Relaxed structures: P42/mnm TiO2(100) on P-4m2 Si3Ge(210) [diamond structure (310)]

7 cells of TiO2(100) on 2 of Si3Ge(210), with [01-1] along [001]; the film is strained by +1.1% and −1.0% in the plane and −0.2% along its normal. The learned potential PET-MAD placed the film on the substrate, for up to three pairs of terminations. DFT then relaxed up to 6 Å on each side of the interface, with the rest of the substrate held and the rest of the film rigid, and the same atoms of each slab alone.

The interface (26 Ge, 12 H, 112 O, 78 Si and 56 Ti atoms), relaxed in r2SCAN+rVV10:
284
Lattice="5.496 0 0 0 17.2986 0 0 0 56" pbc="T T F"
H 2.479 3.709 6.817
H 2.479 12.359 6.817
H 4.026 5.462 7.249
H 4.026 14.111 7.249
H 0.542 6.645 7.703
H 0.542 15.294 7.703
H 1.049 2.549 7.787
H 1.049 11.198 7.787
H 4.925 0.759 7.898
Si 2.993 4.599 7.886
H 4.925 9.408 7.898
Si 2.993 13.249 7.886
H 3.539 8.232 8.588
H 3.539 16.881 8.588
Ge 0.106 1.829 8.741
Ge 0.106 10.479 8.741
Si 1.391 6.06 8.783
Si 1.391 14.709 8.783
Si 4.093 3.449 9.615
Si 4.093 12.098 9.615
Si 2.689 7.753 9.71
Si 2.689 16.402 9.71
Si 1.395 0.883 10.502
Ge 0 5.164 10.495
Si 1.395 9.532 10.502
Ge 0 13.814 10.495
Si 2.749 2.6 11.355
Si 4.098 6.901 11.377
Si 2.749 11.25 11.355
Si 4.098 15.55 11.377
Ge 5.485 0.002 12.224
Si 1.411 4.33 12.229
Ge 5.485 8.652 12.224
Si 1.411 12.979 12.229
Si 4.085 1.734 13.09
Si 2.752 6.053 13.103
Si 4.085 10.383 13.09
Si 2.752 14.702 13.103
Ge 0 3.46 13.957
Si 1.401 7.784 13.957
Ge 0 12.109 13.957
Si 1.401 16.434 13.957
Si 2.748 0.865 14.822
Si 4.095 5.19 14.822
Si 2.748 9.514 14.822
Si 4.095 13.839 14.822
Si 1.401 2.595 15.687
Ge 0 6.919 15.687
Si 1.401 11.244 15.687
Ge 0 15.569 15.687
Si 4.095 0 16.552
Si 2.748 4.325 16.552
Si 4.095 8.649 16.552
Si 2.748 12.974 16.552
Ge 0 1.73 17.417
Si 1.401 6.054 17.417
Ge 0 10.379 17.417
Si 1.401 14.704 17.417
Si 4.095 3.46 18.282
Si 2.748 7.784 18.282
Si 4.095 12.109 18.282
Si 2.748 16.434 18.282
Si 1.401 0.865 19.147
Ge 0 5.19 19.147
Si 1.401 9.514 19.147
Ge 0 13.839 19.147
Si 2.748 2.595 20.012
Si 4.095 6.919 20.012
Si 2.748 11.244 20.012
Si 4.095 15.569 20.012
Ge 0 0 20.876
Si 1.401 4.325 20.876
Ge 0 8.649 20.876
Si 1.401 12.974 20.876
Si 4.095 1.73 21.741
Si 2.748 6.054 21.741
Si 4.095 10.379 21.741
Si 2.748 14.704 21.741
Ge 0 3.46 22.606
Si 1.401 7.784 22.606
Ge 0 12.109 22.606
Si 1.401 16.434 22.606
Si 2.748 0.865 23.471
Si 4.095 5.19 23.471
Si 2.748 9.514 23.471
Si 4.095 13.839 23.471
Si 1.401 2.595 24.336
Ge 0 6.919 24.336
Si 1.401 11.244 24.336
Ge 0 15.569 24.336
Si 2.78 4.314 25.198
Si 4.109 8.658 25.191
Si 2.706 13.013 25.17
Si 4.113 17.295 25.198
Si 1.403 6.044 26.004
Ge 0.034 1.701 26.076
Ge 5.474 10.38 26.113
Si 1.403 14.734 26.163
Si 4.209 3.497 26.906
Si 2.757 7.722 26.853
Si 3.959 12.126 26.906
Si 2.841 16.487 27.024
Si 1.532 1.01 27.801
Ge 0.066 5.255 27.81
Si 1.302 9.267 27.818
Ge 5.423 13.789 27.895
Si 2.617 11.097 28.601
Si 2.797 2.869 28.661
Si 3.82 6.67 28.666
Si 4.407 15.809 28.659
Si 1.916 5.066 29.408
Si 0.687 12.228 29.586
Ge 0.404 0.116 29.699
Ge 5.468 8.222 29.664
Si 4.579 10.424 29.709
Si 4.305 1.8 30.09
O 1.274 5.342 30.96
O 0.382 12.857 31.136
O 3.342 0.96 31.193
O 4.839 2.978 31.163
O 2.757 8.14 31.235
O 4.186 10.639 31.324
O 2.019 15.302 31.256
Ti 1.341 7.263 32.003
Ti 2.011 16.974 31.999
Ti 5.353 4.622 32.227
Ti 0.693 14.517 32.251
Ti 2.901 9.563 32.395
Ti 4.449 12.118 32.542
Ti 3.507 2.267 32.68
O 5.188 6.389 32.797
O 4.391 13.929 32.903
O 0.474 16.323 32.925
O 3.617 4.101 32.959
O 1.197 8.921 32.978
O 1.891 1.453 33.053
O 2.778 11.423 33.075
O 0.899 3.934 33.501
O 2.448 6.445 33.465
O 3.277 16.347 33.473
O 4.794 1.508 33.647
O 4.066 8.9 33.581
O 0.126 11.38 33.65
O 1.669 13.813 33.582
Ti 2.456 4.799 34.481
Ti 4.015 7.103 34.452
Ti 3.267 14.678 34.468
Ti 4.798 16.997 34.479
Ti 0.956 2.157 34.625
Ti 0.153 9.556 34.599
Ti 1.764 12.114 34.632
O 2.565 2.931 35.26
O 4.064 5.414 35.342
O 0.151 7.837 35.338
O 3.339 12.852 35.343
O 4.867 15.28 35.333
O 0.905 0.461 35.401
O 1.721 10.342 35.376
O 2.885 7.886 35.833
O 2.09 15.309 35.841
O 3.657 0.475 35.858
O 5.247 2.964 35.873
O 1.301 5.409 35.853
O 4.457 10.352 35.866
O 0.549 12.83 35.896
Ti 3.687 2.204 36.792
Ti 5.257 4.675 36.792
Ti 1.331 7.146 36.792
Ti 2.902 9.617 36.792
Ti 4.472 12.089 36.792
Ti 0.546 14.56 36.792
Ti 2.116 17.031 36.792
O 2.155 1.432 37.716
O 3.725 3.904 37.716
O 5.296 6.375 37.716
O 1.37 8.846 37.716
O 2.94 11.317 37.716
O 4.511 13.789 37.716
O 0.585 16.26 37.716
O 4.906 1.429 38.156
O 0.98 3.9 38.156
O 2.55 6.371 38.156
O 4.121 8.842 38.156
O 0.195 11.314 38.156
O 1.765 13.785 38.156
O 3.336 16.256 38.156
Ti 0.937 2.202 39.08
Ti 2.508 4.673 39.08
Ti 4.078 7.144 39.08
Ti 0.152 9.616 39.08
Ti 1.723 12.087 39.08
Ti 3.293 14.558 39.08
Ti 4.863 17.029 39.08
O 0.895 0.497 40.006
O 2.465 2.968 40.006
O 4.035 5.439 40.006
O 0.11 7.91 40.006
O 1.68 10.382 40.006
O 3.25 12.853 40.006
O 4.821 15.324 40.006
O 3.642 0.499 40.445
O 5.212 2.97 40.445
O 1.286 5.441 40.445
O 2.857 7.912 40.445
O 4.427 10.384 40.445
O 0.501 12.855 40.445
O 2.071 15.326 40.445
Ti 3.687 2.204 41.371
Ti 5.257 4.675 41.371
Ti 1.331 7.146 41.371
Ti 2.902 9.617 41.371
Ti 4.472 12.089 41.371
Ti 0.546 14.56 41.371
Ti 2.116 17.031 41.371
O 2.155 1.432 42.294
O 3.725 3.904 42.294
O 5.296 6.375 42.294
O 1.37 8.846 42.294
O 2.94 11.317 42.294
O 4.511 13.789 42.294
O 0.585 16.26 42.294
O 4.906 1.429 42.735
O 0.98 3.9 42.735
O 2.55 6.371 42.735
O 4.121 8.842 42.735
O 0.195 11.314 42.735
O 1.765 13.785 42.735
O 3.336 16.256 42.735
Ti 0.937 2.202 43.659
Ti 2.508 4.673 43.659
Ti 4.078 7.144 43.659
Ti 0.152 9.616 43.659
Ti 1.723 12.087 43.659
Ti 3.293 14.558 43.659
Ti 4.863 17.029 43.659
O 0.856 0.514 44.583
O 2.426 2.985 44.583
O 3.996 5.456 44.583
O 0.07 7.927 44.583
O 1.641 10.399 44.583
O 3.211 12.87 44.583
O 4.781 15.341 44.583
O 3.608 0.512 45.05
O 5.178 2.983 45.05
O 1.253 5.454 45.05
O 2.823 7.926 45.05
O 4.393 10.397 45.05
O 0.468 12.868 45.05
O 2.038 15.339 45.05
Ti 3.716 2.186 45.967
Ti 5.286 4.657 45.967
Ti 1.36 7.129 45.967
Ti 2.93 9.6 45.967
Ti 4.501 12.071 45.967
Ti 0.575 14.542 45.967
Ti 2.145 17.014 45.967
O 2.058 1.492 46.855
O 3.628 3.964 46.855
O 5.199 6.435 46.855
O 1.273 8.906 46.855
O 2.843 11.377 46.855
O 4.414 13.848 46.855
O 0.488 16.32 46.855
O 4.705 1.55 47.404
O 0.779 4.021 47.404
O 2.35 6.492 47.404
O 3.92 8.963 47.404
O 5.49 11.434 47.404
O 1.565 13.906 47.404
O 3.135 16.377 47.404
Ti 1.011 2.158 48.2
Ti 2.581 4.629 48.2
Ti 4.152 7.1 48.2
Ti 0.226 9.571 48.2
Ti 1.796 12.043 48.2
Ti 3.366 14.514 48.2
Ti 4.937 16.985 48.2
O 0.631 0.659 49.193
O 2.202 3.13 49.193
O 3.772 5.601 49.193
O 5.342 8.073 49.193
O 1.417 10.544 49.193
O 2.987 13.015 49.193
O 4.557 15.486 49.193

The strained slab of P42/mnm TiO2(100) alone (112 O and 56 Ti atoms), relaxed in r2SCAN+rVV10:
168
Lattice="5.496 0 0 0 17.2986 0 0 0 32" pbc="T T F"
O 3.402 0.656 7.033
O 4.973 3.127 7.033
O 1.046 5.598 7.033
O 2.617 8.069 7.033
O 4.187 10.541 7.033
O 0.261 13.012 7.033
O 1.831 15.483 7.033
Ti 3.778 2.153 8.024
Ti 5.348 4.624 8.024
Ti 1.423 7.095 8.024
Ti 2.993 9.566 8.024
Ti 4.563 12.038 8.024
Ti 0.637 14.509 8.024
Ti 2.208 16.98 8.024
O 1.991 1.547 8.827
O 3.561 4.019 8.827
O 5.131 6.49 8.827
O 1.206 8.961 8.827
O 2.776 11.432 8.827
O 4.346 13.903 8.827
O 0.42 16.375 8.827
O 4.827 1.494 9.379
O 0.901 3.965 9.379
O 2.472 6.436 9.379
O 4.042 8.907 9.379
O 0.116 11.379 9.379
O 1.687 13.85 9.379
O 3.257 16.321 9.379
Ti 0.984 2.182 10.258
Ti 2.554 4.654 10.257
Ti 4.125 7.125 10.258
Ti 0.199 9.596 10.257
Ti 1.769 12.067 10.258
Ti 3.339 14.538 10.257
Ti 4.91 17.009 10.257
O 0.893 0.506 11.173
O 2.463 2.977 11.172
O 4.033 5.448 11.172
O 0.108 7.919 11.173
O 1.678 10.39 11.173
O 3.248 12.862 11.173
O 4.819 15.333 11.173
O 3.638 0.507 11.648
O 5.208 2.978 11.648
O 1.282 5.449 11.648
O 2.852 7.92 11.648
O 4.423 10.392 11.648
O 0.497 12.863 11.648
O 2.067 15.334 11.648
Ti 3.71 2.201 12.566
Ti 5.28 4.672 12.566
Ti 1.354 7.143 12.566
Ti 2.925 9.614 12.566
Ti 4.495 12.086 12.566
Ti 0.569 14.557 12.566
Ti 2.139 17.028 12.566
O 2.178 1.429 13.489
O 3.749 3.901 13.489
O 5.319 6.372 13.489
O 1.393 8.843 13.489
O 2.963 11.314 13.489
O 4.534 13.786 13.489
O 0.608 16.257 13.489
O 4.929 1.426 13.93
O 1.003 3.897 13.93
O 2.574 6.368 13.93
O 4.144 8.839 13.93
O 0.218 11.311 13.93
O 1.788 13.782 13.93
O 3.359 16.253 13.93
Ti 0.961 2.199 14.854
Ti 2.531 4.67 14.854
Ti 4.101 7.141 14.854
Ti 0.175 9.613 14.854
Ti 1.746 12.084 14.854
Ti 3.316 14.555 14.854
Ti 4.886 17.026 14.854
O 0.918 0.494 15.78
O 2.488 2.965 15.78
O 4.059 5.436 15.78
O 0.133 7.907 15.78
O 1.703 10.379 15.78
O 3.273 12.85 15.78
O 4.844 15.321 15.78
O 3.665 0.496 16.219
O 5.235 2.967 16.219
O 1.309 5.438 16.219
O 2.88 7.909 16.219
O 4.45 10.381 16.219
O 0.524 12.852 16.219
O 2.095 15.323 16.219
Ti 3.71 2.201 17.145
Ti 5.28 4.672 17.145
Ti 1.354 7.143 17.145
Ti 2.925 9.614 17.145
Ti 4.495 12.086 17.145
Ti 0.569 14.557 17.145
Ti 2.139 17.028 17.145
O 2.178 1.429 18.068
O 3.749 3.901 18.068
O 5.319 6.372 18.068
O 1.393 8.843 18.068
O 2.963 11.314 18.068
O 4.534 13.786 18.068
O 0.608 16.257 18.068
O 4.929 1.426 18.509
O 1.003 3.897 18.509
O 2.574 6.368 18.509
O 4.144 8.839 18.509
O 0.218 11.311 18.509
O 1.788 13.782 18.509
O 3.359 16.253 18.509
Ti 0.961 2.199 19.433
Ti 2.531 4.67 19.433
Ti 4.101 7.141 19.433
Ti 0.175 9.613 19.433
Ti 1.746 12.084 19.433
Ti 3.316 14.555 19.433
Ti 4.886 17.026 19.433
O 0.879 0.511 20.357
O 2.449 2.982 20.357
O 4.019 5.453 20.357
O 0.093 7.924 20.357
O 1.664 10.396 20.357
O 3.234 12.867 20.357
O 4.804 15.338 20.357
O 3.631 0.509 20.824
O 5.201 2.98 20.824
O 1.276 5.451 20.824
O 2.846 7.923 20.824
O 4.416 10.394 20.824
O 0.491 12.865 20.824
O 2.061 15.336 20.824
Ti 3.739 2.183 21.741
Ti 5.309 4.654 21.741
Ti 1.383 7.126 21.741
Ti 2.953 9.597 21.741
Ti 4.524 12.068 21.741
Ti 0.598 14.539 21.741
Ti 2.168 17.011 21.741
O 2.081 1.489 22.629
O 3.652 3.961 22.629
O 5.222 6.432 22.629
O 1.296 8.903 22.629
O 2.866 11.374 22.629
O 4.437 13.845 22.629
O 0.511 16.317 22.629
O 4.728 1.547 23.178
O 0.803 4.018 23.178
O 2.373 6.489 23.178
O 3.943 8.96 23.178
O 0.018 11.431 23.178
O 1.588 13.903 23.178
O 3.158 16.374 23.178
Ti 1.034 2.155 23.974
Ti 2.604 4.626 23.974
Ti 4.175 7.097 23.974
Ti 0.249 9.568 23.974
Ti 1.819 12.04 23.974
Ti 3.389 14.511 23.974
Ti 4.96 16.982 23.974
O 0.655 0.656 24.967
O 2.225 3.127 24.967
O 3.795 5.598 24.967
O 5.365 8.07 24.967
O 1.44 10.541 24.967
O 3.01 13.012 24.967
O 4.58 15.483 24.967
